Relaxed structures from a DFT study of a Ge dangling bond (backed by three Ge) near the interface of GeO2 on Ge(001)

They can include metastable forms and reference structures, such as a clean host or a free molecule. Learned potentials proposed many of the starting structures, and made any amorphous part.

A reaction's end (Ge124H7O64, net moment 1 μB), relaxed in r2SCAN:
195
Lattice="11.3532 0 0 0 11.3532 0 0.4811 -0.3806 28.5721" pbc="T T T"
O 4.985 4.909 0.123
O 5.855 0.551 0.634
O 3.166 2.859 0.837
O 8.606 8.227 0.784
H 11.158 5.457 1.061
Ge 2.025 7.451 1.27
Ge 3.853 9.267 1.312
Ge 9.779 9.479 1.308
Ge 7.258 1.373 1.371
Ge 1.982 1.69 1.497
Ge 4.287 4.064 1.522
Ge 10.195 4.38 1.552
Ge 7.457 7.138 1.661
Ge 0.2 8.406 2.659
Ge 3.085 11.225 2.74
Ge 8.643 11.197 2.68
Ge 0.189 2.786 2.793
Ge 5.929 2.821 2.836
Ge 2.937 5.659 2.751
Ge 5.726 8.439 2.779
Ge 8.74 5.619 3.035
Ge 10.089 1.288 4.114
Ge 1.534 9.903 4.147
Ge 4.497 1.309 4.186
Ge 1.561 4.234 4.222
Ge 4.402 6.975 4.233
Ge 7.193 9.876 4.169
Ge 7.263 4.197 4.33
Ge 10.216 7.071 4.277
Ge 8.71 2.713 5.614
Ge 3.03 2.768 5.562
Ge 2.969 8.454 5.578
Ge 8.677 8.48 5.581
Ge 0.121 11.272 5.605
Ge 5.864 -0.07 5.661
Ge 0.202 5.616 5.703
Ge 5.807 5.595 5.693
Ge 1.579 1.354 6.979
Ge 10.106 4.161 7.043
Ge 7.27 7.05 7.017
Ge 4.408 9.849 7.02
Ge 7.29 1.333 7.071
Ge 4.403 4.152 7.078
Ge 1.616 7.039 7.081
Ge 10.068 9.871 7.059
Ge 2.984 -0.07 8.406
Ge 0.185 2.752 8.45
Ge 8.668 5.603 8.419
Ge 5.841 8.442 8.449
Ge 8.679 -0.076 8.509
Ge 5.851 2.744 8.468
Ge 3.011 5.599 8.498
Ge 0.149 8.437 8.459
Ge 1.592 9.859 9.845
Ge 4.396 1.325 9.852
Ge 10.13 1.343 9.896
Ge 1.579 4.165 9.901
Ge 7.266 4.2 9.852
Ge 4.451 7.017 9.897
Ge 10.076 7.001 9.867
Ge 7.238 9.852 9.905
Ge 0.198 -0.104 11.289
Ge 5.772 -0.093 11.291
Ge 3.017 2.741 11.308
Ge 8.705 2.811 11.258
Ge 5.849 5.572 11.308
Ge 11.491 5.587 11.291
Ge 8.662 8.412 11.303
Ge 3.017 8.46 11.276
Ge 7.201 1.414 12.58
Ge 1.628 1.281 12.727
Ge 4.42 4.171 12.746
Ge 1.586 7.026 12.652
Ge 7.238 6.992 12.736
Ge 10.127 9.826 12.69
Ge 10.102 4.182 12.757
Ge 4.381 9.857 12.783
Ge 8.62 -0.02 13.89
Ge 11.57 2.705 14.094
Ge 2.962 5.616 14.099
Ge 11.577 8.401 14.139
Ge 5.849 2.736 14.152
Ge 8.677 5.622 14.175
Ge 5.782 8.387 14.157
Ge 2.989 -0.094 14.284
Ge 7.311 9.881 15.325
Ge 10.063 1.257 15.369
Ge 1.625 4.132 15.513
Ge 7.254 4.18 15.572
Ge 4.277 7.032 15.626
Ge 10.177 6.979 15.585
Ge 4.523 1.278 15.666
Ge 1.552 9.797 15.733
Ge 9.159 8.962 16.585
Ge 10.882 10.783 16.735
Ge 8.94 2.885 16.778
Ge 6.019 -0.22 16.924
Ge 3.337 3.044 16.934
Ge 11.346 5.271 16.913
Ge 5.636 5.464 16.897
O 10.098 4.087 17.326
Ge 2.951 8.415 17.273
O 4.479 4.272 17.55
H 6.903 0.626 17.836
O 6.406 6.413 18.197
O 8.384 8.854 18.194
O 8.452 2.133 18.316
H 0.569 5.624 18.264
O 10.784 0.182 18.359
O 2.549 2.441 18.406
Ge 4.701 9.711 18.408
O 2.08 7.445 18.559
O 10.668 7.52 19.321
O 3.938 11.04 19.299
O 6.728 3.858 19.566
Ge 9.185 8.415 19.68
O 5.489 8.709 19.657
O 1.1 9.764 19.674
Ge 8.237 2.976 19.82
Ge 6.361 7.197 19.763
Ge 0.951 8.025 19.776
Ge 11.063 10.808 19.913
Ge 2.616 2.933 20.079
O 9.625 3.963 20.167
O 3.848 4.141 20.334
O 1.126 3.743 20.458
O 7.96 7.468 20.467
O 9.713 9.857 20.534
Ge 5.516 4.373 20.739
Ge 3.957 0.19 20.957
O 11.481 0.746 20.974
O 5.665 6.101 20.957
O 2.857 1.533 21.094
O 8.039 1.859 21.15
Ge 10.957 3.887 21.288
O 5.592 0.644 21.381
O 1.251 7.61 21.448
O 10.865 5.45 22.015
O 3.479 10.21 21.974
Ge 6.583 1.867 22.125
O 5.898 3.482 22.201
O 10.711 2.776 22.607
O 5.674 8.384 22.588
Ge 11.214 1.108 22.661
Ge 0.432 6.722 22.726
Ge 4.426 9.461 23.23
O 9.998 0.04 23.252
O 3.404 2.785 23.626
O 10.495 7.555 23.61
O 1.251 0.956 23.716
O 7.746 6.416 23.691
O 7.003 1.474 23.757
O 1.742 6.175 23.756
Ge 6.153 7.157 23.776
H 3.965 3.449 24.046
O 4.724 6.094 23.962
O 3.264 8.557 24.191
O 5.045 10.771 24.216
Ge 3.19 6.831 24.488
Ge 2.09 2.203 24.61
Ge 9.273 6.733 24.598
Ge 6.592 0.056 24.681
O 7.967 10.321 24.683
Ge 9.555 -0.269 24.924
O 1.013 3.54 24.912
O 10.035 5.226 25.079
O 6.092 8.229 25.171
O 10.668 9.874 25.496
H 9.503 0.964 25.799
O 2.793 1.475 26.037
Ge 11.2 4.269 25.97
O 8.806 7.7 25.994
O 3.021 6.46 26.206
O 6.447 0.661 26.32
Ge 7.153 8.031 26.535
O 1.863 10.07 26.657
O 10.348 2.96 26.771
O 0.492 7.694 26.779
Ge 11.596 9.415 26.875
H 4.237 7.402 27.092
H 3.882 8.914 27.067
Ge 2.681 0.173 27.17
O 0.747 5.068 27.25
O 6.534 6.533 27.184
Ge 1.683 6.553 27.416
O 4.444 8.261 27.508
O 7.012 9.466 27.533
O 4.25 10.855 27.598
Ge 6.012 10.932 27.609
O 8.106 4.27 27.707
Ge 9.391 3.192 28.24
Ge 6.986 5.406 28.449
O 10.829 9.87 28.381
O 1.768 0.7 28.558
O 8.675 1.609 28.566

A reaction's end (Ge124H7O64, net moment 1 μB), relaxed in r2SCAN:
195
Lattice="11.3532 0 0 0 11.3532 0 0.4811 -0.3806 28.5721" pbc="T T T"
O 1.122 1.203 0.03
O 5.123 4.738 0.064
H 4.573 7.04 0.51
O 5.868 0.272 0.739
O 3.051 2.988 0.845
O 8.658 8.207 0.797
H 11.158 5.355 0.972
Ge 4.033 8.389 1.037
Ge 7.176 1.317 1.311
Ge 1.816 7.338 1.27
Ge 9.761 9.524 1.306
Ge 1.975 1.72 1.487
Ge 4.302 4.068 1.49
Ge 10.201 4.305 1.534
Ge 7.506 7.112 1.648
Ge 2.931 5.654 2.735
Ge 0.179 8.491 2.688
Ge 3.176 11.26 2.671
Ge 8.642 11.252 2.662
Ge 0.194 2.777 2.848
Ge 5.897 2.789 2.82
Ge 5.797 8.432 2.806
Ge 8.782 5.59 3.023
Ge 10.089 1.288 4.139
Ge 1.61 9.955 4.108
Ge 4.455 1.341 4.204
Ge 1.569 4.247 4.233
Ge 4.391 6.993 4.223
Ge 7.197 9.951 4.167
Ge 7.262 4.182 4.29
Ge 10.215 7.088 4.264
Ge 8.703 2.723 5.623
Ge 3.023 2.804 5.603
Ge 2.975 8.476 5.58
Ge 8.664 8.493 5.57
Ge 0.153 11.277 5.6
Ge 5.844 -0.03 5.672
Ge 0.208 5.647 5.705
Ge 5.816 5.598 5.665
Ge 1.582 1.366 6.993
Ge 10.113 4.175 7.037
Ge 7.267 7.055 7.007
Ge 4.416 9.861 7.028
Ge 10.081 9.875 7.043
Ge 7.292 1.346 7.085
Ge 4.417 4.18 7.089
Ge 1.625 7.055 7.087
Ge 2.99 -0.061 8.418
Ge 8.672 5.614 8.418
Ge 8.691 -0.073 8.507
Ge 0.183 2.763 8.459
Ge 5.854 2.76 8.482
Ge 3.018 5.616 8.511
Ge 0.15 8.445 8.465
Ge 5.847 8.446 8.454
Ge 4.402 1.334 9.865
Ge 10.133 1.346 9.902
Ge 1.588 4.169 9.908
Ge 7.277 4.208 9.861
Ge 4.46 7.026 9.91
Ge 10.081 7.004 9.874
Ge 1.596 9.866 9.851
Ge 7.252 9.853 9.909
Ge 0.204 -0.101 11.299
Ge 5.782 -0.092 11.296
Ge 3.022 2.743 11.327
Ge 8.709 2.811 11.268
Ge 5.857 5.575 11.319
Ge 11.496 5.586 11.3
Ge 8.67 8.413 11.319
Ge 3.021 8.466 11.284
Ge 7.209 1.411 12.593
Ge 1.63 1.279 12.744
Ge 1.596 7.023 12.656
Ge 10.139 9.827 12.704
Ge 4.434 4.17 12.762
Ge 10.108 4.176 12.766
Ge 7.245 6.987 12.752
Ge 4.39 9.858 12.79
Ge 8.63 -0.021 13.907
Ge 11.567 2.697 14.113
Ge 2.97 5.614 14.109
Ge 0.238 8.393 14.148
Ge 5.862 2.732 14.172
Ge 8.681 5.607 14.19
Ge 5.785 8.382 14.169
Ge 2.998 -0.098 14.298
Ge 7.325 9.867 15.332
Ge 10.06 1.254 15.402
Ge 1.635 4.122 15.517
Ge 7.27 4.165 15.607
Ge 4.283 7.025 15.643
Ge 10.192 6.959 15.586
Ge 4.535 1.268 15.682
Ge 1.567 9.782 15.746
Ge 9.17 8.933 16.591
Ge 10.887 10.757 16.733
Ge 8.95 2.873 16.845
Ge 3.343 3.036 16.943
Ge 11.361 5.258 16.924
Ge 5.64 5.454 16.915
Ge 6.04 11.121 16.93
Ge 2.963 8.408 17.303
O 10.124 4.072 17.365
O 4.476 4.268 17.565
H 6.927 0.616 17.837
O 6.403 6.403 18.214
O 8.411 8.797 18.201
H 0.597 5.638 18.261
O 10.78 0.141 18.357
O 8.459 2.138 18.39
O 2.537 2.444 18.404
Ge 4.726 9.705 18.422
O 2.098 7.44 18.593
O 3.987 11.072 19.275
O 10.691 7.477 19.383
O 6.694 3.838 19.617
Ge 9.195 8.365 19.7
O 5.509 8.704 19.675
O 1.096 9.743 19.716
Ge 6.353 7.174 19.789
Ge 0.973 8.002 19.826
Ge 8.211 2.979 19.897
Ge 11.045 10.777 19.918
Ge 2.588 2.922 20.083
O 9.575 4.009 20.224
O 1.083 3.718 20.433
O 3.822 4.119 20.371
O 7.961 7.426 20.481
O 9.697 9.824 20.538
Ge 5.487 4.359 20.793
Ge 3.958 0.204 20.941
O 11.424 0.743 20.954
O 5.625 6.093 20.971
O 2.81 1.504 21.074
O 8.018 1.882 21.245
Ge 10.939 3.885 21.307
O 5.571 0.692 21.395
O 1.313 7.568 21.487
O 3.483 10.176 21.89
O 10.924 5.429 22.074
Ge 6.555 1.87 22.223
O 5.876 3.495 22.27
Ge 11.161 1.089 22.644
O 10.654 2.754 22.595
O 5.68 8.384 22.639
Ge 0.478 6.712 22.779
O 9.946 0.026 23.239
Ge 4.398 9.47 23.189
O 3.369 2.743 23.617
O 10.508 7.55 23.607
O 1.218 0.932 23.665
O 7.72 6.456 23.741
O 6.938 1.447 23.858
O 1.737 6.213 23.9
Ge 6.134 7.201 23.875
H 3.931 3.395 24.054
O 4.707 6.144 24.068
O 3.216 8.606 24.148
O 4.998 10.787 24.155
Ge 2.019 2.192 24.574
Ge 9.287 6.726 24.587
Ge 3.192 6.918 24.59
Ge 6.537 -0.015 24.75
O 7.94 10.279 24.655
O 0.932 3.54 24.797
Ge 9.504 -0.274 24.912
O 9.994 5.199 25.067
O 6.075 8.268 25.284
O 10.684 9.935 25.497
H 9.41 0.966 25.773
Ge 11.187 4.254 25.93
O 8.889 7.711 25.985
O 2.597 1.542 26.069
O 3.074 6.755 26.344
O 6.317 0.415 26.411
Ge 7.266 8.043 26.56
O 1.854 10.114 26.75
O 10.386 2.935 26.776
O 11.776 7.738 26.843
Ge 11.581 9.472 26.896
O 0.808 5.077 27.139
Ge 2.584 0.271 27.248
O 6.588 6.534 27.158
H 4.518 8.372 27.272
Ge 1.643 6.601 27.403
O 7.158 9.447 27.566
O 8.248 4.37 27.675
Ge 5.807 10.693 27.725
O 4.174 0.074 27.887
O 4.633 8.972 28.032
Ge 9.382 3.141 28.216
Ge 7.027 5.395 28.416
O 10.777 9.931 28.386
O 8.511 1.625 28.482

A reaction's end (Ge124H7O64, net moment 1 μB), relaxed in r2SCAN:
195
Lattice="11.3532 0 0 0 11.3532 0 0.4811 -0.3806 28.5721" pbc="T T T"
O 4.989 4.899 0.121
O 5.862 0.542 0.638
O 3.162 2.86 0.838
O 8.606 8.229 0.784
H 11.158 5.46 1.063
Ge 2.028 7.453 1.264
Ge 3.855 9.274 1.311
Ge 9.781 9.479 1.307
Ge 7.259 1.375 1.369
Ge 1.976 1.693 1.497
Ge 4.287 4.063 1.522
Ge 10.194 4.383 1.55
Ge 7.456 7.141 1.661
Ge 2.939 5.662 2.748
Ge 0.202 8.405 2.656
Ge 3.08 11.226 2.738
Ge 8.648 11.2 2.677
Ge 0.187 2.79 2.793
Ge 5.928 2.819 2.836
Ge 5.728 8.444 2.779
Ge 8.739 5.62 3.034
Ge 10.089 1.29 4.115
Ge 1.533 9.903 4.145
Ge 4.495 1.308 4.184
Ge 1.561 4.238 4.22
Ge 4.402 6.979 4.231
Ge 7.196 9.881 4.167
Ge 7.261 4.197 4.329
Ge 10.215 7.071 4.275
Ge 8.709 2.715 5.614
Ge 3.029 2.769 5.56
Ge 2.969 8.456 5.577
Ge 8.677 8.482 5.579
Ge 0.121 11.274 5.604
Ge 5.864 -0.069 5.659
Ge 0.202 5.618 5.702
Ge 5.806 5.596 5.692
Ge 1.578 1.356 6.978
Ge 10.106 4.163 7.042
Ge 7.27 7.052 7.015
Ge 4.407 9.851 7.019
Ge 7.289 1.335 7.07
Ge 4.402 4.154 7.075
Ge 1.615 7.041 7.08
Ge 10.067 9.873 7.058
Ge 2.983 -0.069 8.405
Ge 0.184 2.753 8.448
Ge 8.667 5.605 8.417
Ge 5.84 8.443 8.448
Ge 8.678 -0.074 8.508
Ge 5.849 2.746 8.466
Ge 3.01 5.6 8.497
Ge 0.149 8.439 8.458
Ge 1.591 9.861 9.844
Ge 4.396 1.327 9.851
Ge 10.129 1.345 9.895
Ge 1.578 4.166 9.9
Ge 7.265 4.202 9.851
Ge 4.45 7.018 9.896
Ge 10.075 7.002 9.866
Ge 7.237 9.854 9.904
Ge 0.197 -0.103 11.288
Ge 5.771 -0.092 11.29
Ge 3.016 2.742 11.307
Ge 8.704 2.813 11.257
Ge 5.848 5.573 11.307
Ge 11.491 5.588 11.29
Ge 8.661 8.414 11.302
Ge 3.016 8.461 11.275
Ge 7.2 1.415 12.578
Ge 1.626 1.282 12.726
Ge 4.42 4.172 12.745
Ge 1.585 7.027 12.652
Ge 7.237 6.993 12.735
Ge 10.126 9.827 12.689
Ge 10.101 4.183 12.756
Ge 4.38 9.858 12.782
Ge 8.619 -0.018 13.889
Ge 11.569 2.706 14.093
Ge 2.962 5.616 14.099
Ge 11.576 8.402 14.139
Ge 5.848 2.736 14.151
Ge 8.676 5.623 14.174
Ge 5.782 8.388 14.156
Ge 2.988 -0.093 14.283
Ge 7.31 9.882 15.324
Ge 10.062 1.258 15.368
Ge 1.624 4.133 15.513
Ge 7.254 4.18 15.571
Ge 4.277 7.032 15.625
Ge 10.176 6.979 15.585
Ge 4.522 1.278 15.666
Ge 1.551 9.799 15.732
Ge 9.158 8.963 16.585
Ge 10.881 10.784 16.735
Ge 8.939 2.885 16.777
Ge 6.018 -0.22 16.923
Ge 3.336 3.044 16.933
Ge 11.344 5.271 16.913
Ge 5.636 5.464 16.896
O 10.097 4.087 17.327
Ge 2.95 8.416 17.27
O 4.478 4.273 17.55
H 6.902 0.626 17.835
O 6.41 6.408 18.198
O 8.382 8.854 18.193
O 8.45 2.131 18.314
H 0.566 5.622 18.265
O 10.782 0.184 18.359
O 2.551 2.439 18.406
Ge 4.7 9.709 18.407
O 2.079 7.446 18.556
O 10.666 7.522 19.316
O 3.937 11.037 19.301
O 6.722 3.85 19.565
Ge 9.184 8.415 19.678
O 5.487 8.705 19.655
O 1.098 9.766 19.671
Ge 8.233 2.971 19.819
Ge 6.36 7.194 19.763
Ge 0.949 8.027 19.773
Ge 11.061 10.808 19.912
Ge 2.614 2.93 20.079
O 9.619 3.96 20.167
O 3.845 4.139 20.337
O 1.121 3.738 20.454
O 7.959 7.468 20.466
O 9.711 9.856 20.533
Ge 5.513 4.369 20.74
Ge 3.953 0.187 20.959
O 11.477 0.746 20.976
O 5.667 6.097 20.958
O 2.853 1.53 21.094
O 8.035 1.853 21.149
Ge 10.953 3.885 21.286
O 5.588 0.639 21.384
O 1.247 7.612 21.445
O 10.862 5.451 22.006
O 3.474 10.208 21.977
Ge 6.58 1.862 22.126
O 5.897 3.478 22.201
O 10.708 2.777 22.607
O 5.669 8.381 22.582
Ge 11.21 1.108 22.663
Ge 0.428 6.721 22.72
Ge 4.422 9.456 23.231
O 9.994 0.041 23.256
O 3.403 2.786 23.625
O 10.491 7.553 23.606
O 1.248 0.958 23.718
O 1.739 6.17 23.745
O 7.744 6.411 23.683
O 7 1.468 23.758
Ge 6.15 7.151 23.766
H 3.964 3.449 24.045
O 4.722 6.087 23.952
O 3.262 8.549 24.192
O 5.043 10.763 24.218
Ge 3.188 6.82 24.481
Ge 2.088 2.206 24.609
Ge 9.27 6.73 24.591
Ge 6.589 0.051 24.683
O 7.966 10.317 24.687
Ge 9.554 -0.272 24.927
O 1.012 3.544 24.91
O 10.034 5.224 25.07
O 6.09 8.221 25.162
O 10.668 9.87 25.496
H 9.501 0.959 25.805
O 2.79 1.482 26.038
Ge 11.197 4.27 25.968
O 8.8 7.689 25.994
O 3.019 6.437 26.195
O 6.44 0.657 26.32
Ge 7.147 8.029 26.529
O 1.866 10.077 26.656
O 10.344 2.961 26.767
O 0.505 7.696 26.77
Ge 11.602 9.415 26.872
H 3.811 8.898 27.024
H 4.25 7.412 27.078
Ge 2.677 0.183 27.174
O 6.512 6.545 27.196
O 0.738 5.07 27.25
Ge 1.688 6.548 27.41
O 4.409 8.287 27.478
O 7.002 9.462 27.528
O 4.243 10.878 27.624
Ge 6.004 10.93 27.612
O 8.113 4.289 27.697
Ge 9.388 3.2 28.235
Ge 6.983 5.41 28.448
O 10.833 9.867 28.379
O 1.756 0.71 28.557
O 8.663 1.62 28.56

A reaction's end (Ge124H7O64, net moment 1 μB), relaxed in r2SCAN:
195
Lattice="11.3532 0 0 0 11.3532 0 0.4811 -0.3806 28.5721" pbc="T T T"
O 4.966 4.947 0.104
O 4.475 8.663 0.101
O 5.776 0.504 0.634
O 8.633 8.237 0.733
O 3.152 2.892 0.773
H 11.13 5.41 0.967
Ge 1.681 7.316 1.232
Ge 7.172 1.354 1.346
Ge 9.742 9.518 1.32
Ge 1.969 1.715 1.417
Ge 4.258 4.092 1.484
Ge 10.188 4.345 1.526
Ge 3.44 8.993 1.525
Ge 7.526 7.13 1.631
H 5.543 9.556 2.025
Ge 2.897 5.692 2.701
Ge 0.089 8.422 2.729
Ge 3.023 11.221 2.656
Ge 8.621 11.236 2.687
Ge 0.208 2.793 2.77
Ge 5.888 2.83 2.814
Ge 8.761 5.593 3.011
Ge 6.046 8.461 2.986
Ge 4.497 1.258 4.137
Ge 10.093 1.316 4.103
Ge 4.375 7.07 4.147
Ge 1.511 9.923 4.144
Ge 1.591 4.228 4.21
Ge 7.247 4.203 4.303
Ge 10.189 7.037 4.324
Ge 7.391 9.919 4.362
Ge 3.056 2.744 5.541
Ge 0.125 -0.055 5.604
Ge 8.712 2.739 5.605
Ge 5.798 5.648 5.635
Ge 2.966 8.499 5.571
Ge 5.886 -0.053 5.682
Ge 0.233 5.601 5.706
Ge 8.775 8.466 5.72
Ge 1.593 1.366 6.98
Ge 4.434 4.166 7.038
Ge 10.12 4.167 7.046
Ge 7.267 7.046 7.037
Ge 4.426 9.86 7.029
Ge 7.31 1.359 7.081
Ge 1.646 7.042 7.075
Ge 10.152 9.888 7.125
Ge 3.002 -0.056 8.411
Ge 8.683 5.607 8.427
Ge 8.702 -0.063 8.518
Ge 0.199 2.758 8.454
Ge 5.875 2.777 8.467
Ge 3.039 5.595 8.484
Ge 0.217 8.441 8.497
Ge 5.853 8.448 8.463
Ge 4.419 1.346 9.849
Ge 10.152 1.35 9.907
Ge 1.602 4.173 9.898
Ge 7.292 4.208 9.868
Ge 4.469 7.014 9.901
Ge 10.099 7.011 9.87
Ge 1.641 9.869 9.874
Ge 7.26 9.861 9.911
Ge 0.223 -0.1 11.298
Ge 5.794 -0.078 11.291
Ge 3.037 2.75 11.315
Ge 8.729 2.815 11.269
Ge 5.873 5.581 11.316
Ge 11.513 5.593 11.292
Ge 8.687 8.422 11.312
Ge 3.055 8.463 11.293
Ge 7.226 1.419 12.589
Ge 1.648 1.286 12.737
Ge 1.608 7.034 12.652
Ge 7.26 6.999 12.745
Ge 10.152 9.835 12.701
Ge 4.446 4.18 12.752
Ge 10.127 4.187 12.761
Ge 4.414 9.866 12.791
Ge 8.643 -0.013 13.904
Ge 11.586 2.707 14.103
Ge 2.982 5.625 14.098
Ge 0.252 8.405 14.145
Ge 5.878 2.746 14.159
Ge 8.7 5.624 14.179
Ge 5.808 8.395 14.169
Ge 3.014 -0.092 14.292
Ge 7.341 9.88 15.336
Ge 10.079 1.266 15.392
Ge 1.648 4.137 15.506
Ge 7.285 4.185 15.589
Ge 4.292 7.039 15.631
Ge 10.205 6.976 15.582
Ge 4.551 1.284 15.665
Ge 1.579 9.795 15.745
Ge 9.188 8.951 16.59
Ge 10.904 10.776 16.734
Ge 8.966 2.894 16.82
Ge 6.049 -0.209 16.921
Ge 3.36 3.051 16.921
Ge 11.376 5.274 16.914
Ge 5.655 5.474 16.896
Ge 2.972 8.413 17.3
O 10.136 4.091 17.355
O 4.498 4.279 17.545
H 6.931 0.637 17.836
H 0.617 5.65 18.25
O 6.403 6.45 18.187
O 8.429 8.819 18.201
O 10.792 0.161 18.359
O 8.465 2.167 18.365
O 2.553 2.449 18.38
Ge 4.725 9.734 18.405
O 2.119 7.445 18.6
O 3.967 11.091 19.259
O 10.703 7.485 19.377
O 6.704 3.893 19.571
Ge 9.212 8.381 19.697
O 5.533 8.757 19.659
O 1.111 9.749 19.692
Ge 6.364 7.221 19.761
Ge 0.984 8.011 19.823
Ge 8.215 3.025 19.86
Ge 11.067 10.788 19.914
Ge 2.592 2.953 20.05
O 9.584 4.036 20.216
O 3.808 4.174 20.314
O 1.078 3.737 20.386
O 7.968 7.448 20.471
O 9.722 9.835 20.54
Ge 5.474 4.414 20.727
Ge 3.951 0.23 20.922
O 5.613 6.143 20.932
O 11.469 0.74 20.96
O 2.831 1.555 21.066
O 8.007 1.928 21.205
Ge 10.953 3.899 21.29
O 5.571 0.709 21.368
O 1.296 7.599 21.496
O 3.47 10.218 21.89
O 10.932 5.438 22.065
Ge 6.532 1.931 22.156
O 5.843 3.546 22.204
Ge 11.204 1.096 22.646
O 10.711 2.767 22.588
O 5.645 8.412 22.616
Ge 0.456 6.734 22.781
O 9.968 0.049 23.231
Ge 4.379 9.506 23.192
O 3.367 2.793 23.611
O 10.468 7.557 23.598
O 1.255 0.91 23.676
O 7.684 6.458 23.712
O 6.904 1.556 23.803
Ge 6.099 7.214 23.838
O 1.706 6.239 23.912
H 3.903 3.472 24.037
O 4.665 6.171 24.061
O 3.19 8.64 24.139
O 4.965 10.842 24.154
Ge 2.08 2.149 24.594
Ge 9.245 6.728 24.573
Ge 3.161 6.956 24.603
O 7.874 10.389 24.628
Ge 6.492 0.111 24.693
Ge 9.456 -0.205 24.891
O 0.945 3.443 24.89
O 9.975 5.194 25.028
O 6.045 8.297 25.229
O 10.502 9.922 25.539
H 9.399 1.053 25.726
Ge 11.143 4.233 25.913
O 2.826 1.403 25.988
O 8.817 7.703 25.972
O 6.315 0.642 26.349
O 3.003 6.761 26.349
Ge 7.186 8.057 26.527
O 1.735 10.081 26.562
O 10.29 2.955 26.766
O 11.667 7.718 26.784
Ge 11.486 9.452 26.868
Ge 2.667 0.086 27.112
O 0.739 5.064 27.128
O 6.545 6.545 27.126
Ge 1.545 6.605 27.371
O 7.096 9.516 27.479
O 4.181 10.685 27.581
Ge 5.931 10.849 27.613
O 8.088 4.301 27.738
H 4.456 7.868 27.952
Ge 9.338 3.173 28.237
Ge 6.954 5.456 28.43
O 10.839 9.924 28.428
O 1.774 0.692 28.493
O 8.595 1.596 28.547
